Relaxed surfaces of NdO2 (C2/m)

Miller indices refer to the conventional cell with roughly a = 6.7 Å, b = 4.0 Å, c = 6.5 Å, beta = 97.9°. A slab's termination, or an adsorbate's site, needn't be the most stable one. Unless it was free, the lattice is the bulk crystal's, which may come from another functional.

A (11-1) slab (10 Nd and 20 O atoms), relaxed in r2SCAN:
30
Lattice="3.9195 0 0 1.0731 7.1164 0 0 0 29.9141" pbc="T T F"
O 0.886 1.947 7.908
O 3.817 5.329 8.161
Nd 2.85 2.992 8.591
Nd 1.971 6.969 8.866
O 0.857 4.75 9.153
O 2.85 0.812 9.69
O 2.695 3.464 10.88
O 1.76 6.755 11.357
Nd 0.727 4.495 11.691
Nd 2.722 1.313 11.957
O 2.776 6.164 12.271
O 0.752 2.336 12.755
O 4.544 4.948 14.024
O 2.525 1.101 14.502
Nd 2.576 5.956 14.846
Nd 0.647 2.782 15.069
O 3.545 0.52 15.412
O 2.599 3.79 15.89
O 2.472 6.401 17.159
O 0.448 2.574 17.643
Nd 3.349 0.308 17.957
Nd 2.497 4.242 18.223
O 1.464 1.982 18.557
O 4.448 5.273 19.034
O 3.22 0.809 20.224
O 2.367 3.987 20.761
Nd 1.253 1.768 21.048
Nd 4.294 5.745 21.323
O 3.327 3.408 21.753
O 2.338 6.791 22.006

A (001) slab (4 Nd and 8 O atoms), relaxed in r2SCAN:
12
Lattice="3.9195 0 0 1.8438 3.4587 0 0 0 26.6007" pbc="T T F"
O 4.808 2.886 7.798
Nd 1.002 0.602 8.344
O 3.012 1.808 9.64
O 1.973 1.184 10.507
Nd 4.036 2.422 11.807
O 0.215 0.129 12.379
O 4.006 2.404 14.222
Nd 0.186 0.112 14.794
O 2.249 1.35 16.094
O 1.21 0.726 16.961
Nd 3.22 1.932 18.256
O 5.177 3.107 18.803

A (201) slab (10 Nd and 20 O atoms), relaxed in r2SCAN:
30
Lattice="4.0337 0 0 2.0169 7.7337 0 0 0 28.6298" pbc="T T F"
O 4.034 4.527 7.906
Nd 2.017 3.454 8.42
O 4.034 1.788 8.509
O 4.034 0.34 8.886
Nd 4.034 6.464 9.134
O 2.017 5.426 9.723
O 2.017 2.652 10.579
Nd 4.034 1.548 11.089
O 4.034 7.698 11.297
O 4.034 6.267 11.704
Nd 2.017 4.637 11.918
O 4.034 3.567 12.461
O 4.034 0.784 13.364
Nd 4.034 7.462 13.953
O 2.017 5.833 14.089
O 2.017 4.411 14.541
Nd 4.034 2.782 14.677
O 2.017 1.726 15.266
O 4.034 6.677 16.168
Nd 2.017 5.607 16.712
O 4.034 3.977 16.925
O 4.034 2.546 17.333
Nd 2.017 0.962 17.541
O 2.017 7.592 18.05
O 2.017 4.818 18.907
Nd 4.034 3.78 19.496
O 2.017 2.17 19.744
O 2.017 0.722 20.121
Nd 2.017 6.79 20.21
O 4.034 5.717 20.724
